Relaxed structures: Im-3m Na(100) on Pm-3m PaIr3(100)

1 cell of Na(100) on 1 of PaIr3(100), with [010] along [010]; the film is strained by −3.2% and −3.2% in the plane and +5.2% along its normal. The learned potential PET-MAD placed the film on the substrate, for up to three pairs of terminations. DFT then relaxed up to 6 Å on each side of the interface, with the rest of the substrate held and the rest of the film rigid, and the same atoms of each slab alone.

The interface (9 Ir, 6 Na and 3 Pa atoms), relaxed in r2SCAN+rVV10:
18
Lattice="4.0493 0 0 0 4.0493 0 0 0 35.84" pbc="T T F"
Pa 0.004 4.042 6.854
Ir 2.026 2.017 7.035
Ir 0.004 2.021 8.954
Ir 2.026 4.046 8.954
Ir 2.023 2.023 10.994
Pa 4.042 4.044 11.006
Ir 4.046 2.022 13
Ir 2.021 4.047 13
Ir 2.022 2.022 14.99
Pa 4.046 4.047 15.109
Ir 4.047 2.022 16.942
Ir 2.021 4.048 16.942
Na 4.044 4.045 18.987
Na 2.028 2.03 19.298
Na 0.236 0.267 22.431
Na 2.265 2.297 24.754
Na 0.241 0.271 26.937
Na 2.271 2.296 29.222

The slab of Pm-3m PaIr3(100) alone (9 Ir and 3 Pa atoms), relaxed in r2SCAN+rVV10:
12
Lattice="4.0493 0 0 0 4.0493 0 0 0 24" pbc="T T F"
Pa 0.004 4.042 6.946
Ir 2.026 2.017 7.127
Ir 0.004 2.021 9.046
Ir 2.026 4.046 9.046
Ir 2.023 2.023 11.086
Pa 4.042 4.044 11.098
Ir 4.046 2.021 13.097
Ir 2.021 4.046 13.098
Ir 2.021 2.021 15.098
Pa 4.045 4.046 15.197
Ir 4.048 2.023 17.026
Ir 2.021 4.047 17.027

The strained slab of Im-3m Na(100) alone (6 Na atoms), relaxed in r2SCAN+rVV10:
6
Lattice="4.0493 0 0 0 4.0493 0 0 0 25.6" pbc="T T F"
Na 0.24 0.271 7.223
Na 2.263 2.296 9.434
Na 0.236 0.272 11.66
Na 2.261 2.297 13.883
Na 0.237 0.271 16.066
Na 2.267 2.296 18.352

The interface (9 Ir, 6 Na and 3 Pa atoms), relaxed in r2SCAN+rVV10:
18
Lattice="4.0493 0 0 0 4.0493 0 0 0 38.4" pbc="T T F"
Ir 0.003 2.014 7.381
Pa 4.048 4.042 9
Ir 2.024 2.019 9.212
Ir 0.001 2.025 11.159
Ir 2.025 4.048 11.21
Pa 0 0 13.205
Ir 2.025 2.025 13.205
Ir 2.025 0 15.228
Ir 0 2.025 15.198
Ir 2.025 2.025 17.203
Pa 0 0 17.293
Ir 2.021 0.001 19.051
Na 4.045 2.026 20.089
Na 2.017 0.004 22.096
Na 4.037 2.034 24.541
Na 2.01 0.01 26.855
Na 4.036 2.033 29.038
Na 2.016 0.009 31.323

The slab of Pm-3m PaIr3(100) alone (9 Ir and 3 Pa atoms), relaxed in r2SCAN+rVV10:
12
Lattice="4.0493 0 0 0 4.0493 0 0 0 25.6" pbc="T T F"
Ir 0.003 2.014 6.977
Pa 4.048 4.042 8.595
Ir 2.024 2.019 8.807
Ir 0.001 2.025 10.754
Ir 2.025 4.048 10.805
Pa 0 0 12.8
Ir 2.025 2.025 12.8
Ir 2.025 0 14.813
Ir 4.049 2.024 14.796
Ir 2.025 2.025 16.767
Pa 4.049 4.047 16.939
Ir 2.021 0.001 18.584

The interface (9 Ir, 6 Na and 3 Pa atoms), relaxed in r2SCAN+rVV10:
18
Lattice="4.0493 0 0 0 4.0493 0 0 0 38.4" pbc="T T F"
Ir 0.011 2.03 7.287
Ir 2.032 4.042 7.286
Pa 0.004 0.002 9.11
Ir 2.031 2.026 9.217
Ir 2.026 0 11.221
Ir 0.003 2.026 11.221
Pa 0.002 0 13.227
Ir 2.026 2.024 13.216
Ir 2.028 0.001 15.238
Ir 0.004 2.025 15.238
Ir 2.029 2.026 17.177
Pa 0.005 0.001 17.311
Na 2.05 2.026 20.044
Na 0.042 4.048 22.325
Na 2.076 2.02 24.67
Na 0.055 4.043 26.962
Na 2.08 2.016 29.144
Na 0.061 4.041 31.43

The slab of Pm-3m PaIr3(100) alone (9 Ir and 3 Pa atoms), relaxed in r2SCAN+rVV10:
12
Lattice="4.0493 0 0 0 4.0493 0 0 0 24" pbc="T T F"
Ir 0.011 2.03 6.943
Ir 2.032 4.042 6.942
Pa 0.004 0.002 8.767
Ir 2.031 2.026 8.874
Ir 2.026 0 10.878
Ir 0.003 2.026 10.877
Pa 0.002 0 12.887
Ir 2.026 2.025 12.874
Ir 2.027 0.001 14.899
Ir 0.003 2.025 14.899
Ir 2.028 2.025 16.791
Pa 0.003 0.001 17.014
